Relaxed crystal structures

Cs2UO2Br4 (P21/c), relaxed in r2SCAN:
{"group": "P2_1/c", "cell": {"a": 6.482, "b": 9.972, "c": 9.983, "beta": 104.65}, "sites": [["Cs", "4e", 0.3203, 0.1227, 0.6632], ["U", "2a", 0, 0, 0], ["O", "4e", 0.2075, 0.0977, 0.9619], ["Br", "4e", 0.1641, 0.0563, 0.2855], ["Br", "4e", 0.2533, 0.7342, 0.5252]]}

ThPaO2Cl5 (Cmcm), no spin, relaxed in r2SCAN:
{"group": "Cmcm", "cell": {"a": 8.64, "b": 14.093, "c": 8.426}, "sites": [["Pa", "4c", 0, 0.1991, 0.25], ["Th", "4c", 0, 0.8014, 0.25], ["O", "8f", 0, 0.199, 0.0176], ["Cl", "4c", 0, 0.0008, 0.25], ["Cl", "8g", 0.3091, 0.1403, 0.25], ["Cl", "8g", 0.3115, 0.8596, 0.25]]}

TlUO3Cl (P21/m), relaxed in r2SCAN:
{"group": "P2_1/m", "cell": {"a": 8.526, "b": 4.1, "c": 7.37, "beta": 104.09}, "sites": [["Tl", "2e", 0.7507, 0.25, 0.3586], ["U", "2e", 0.1767, 0.25, 0.1189], ["O", "2e", 0.2513, 0.25, 0.9075], ["O", "2e", 0.1157, 0.25, 0.3405], ["O", "2e", 0.9147, 0.25, 0.9481], ["Cl", "2e", 0.5781, 0.25, 0.716]]}

NaUO3Br (Cmcm), no spin, relaxed in r2SCAN:
{"group": "Cmcm", "cell": {"a": 6.557, "b": 17.466, "c": 4.041}, "sites": [["Na", "4c", 0, 0.1243, 0.25], ["U", "4c", 0, 0.4101, 0.25], ["O", "4c", 0, 0.5432, 0.25], ["O", "8g", 0.2786, 0.4063, 0.25], ["Br", "4c", 0, 0.7211, 0.25]]}

CsUO3Br (P21/m), relaxed in r2SCAN:
{"group": "P2_1/m", "cell": {"a": 9.241, "b": 4.186, "c": 7.818, "beta": 104.6}, "sites": [["Cs", "2e", 0.7572, 0.25, 0.3625], ["U", "2e", 0.162, 0.25, 0.1074], ["O", "2e", 0.225, 0.25, 0.906], ["O", "2e", 0.1135, 0.25, 0.32], ["O", "2e", 0.9201, 0.25, 0.9505], ["Br", "2e", 0.5877, 0.25, 0.7386]]}
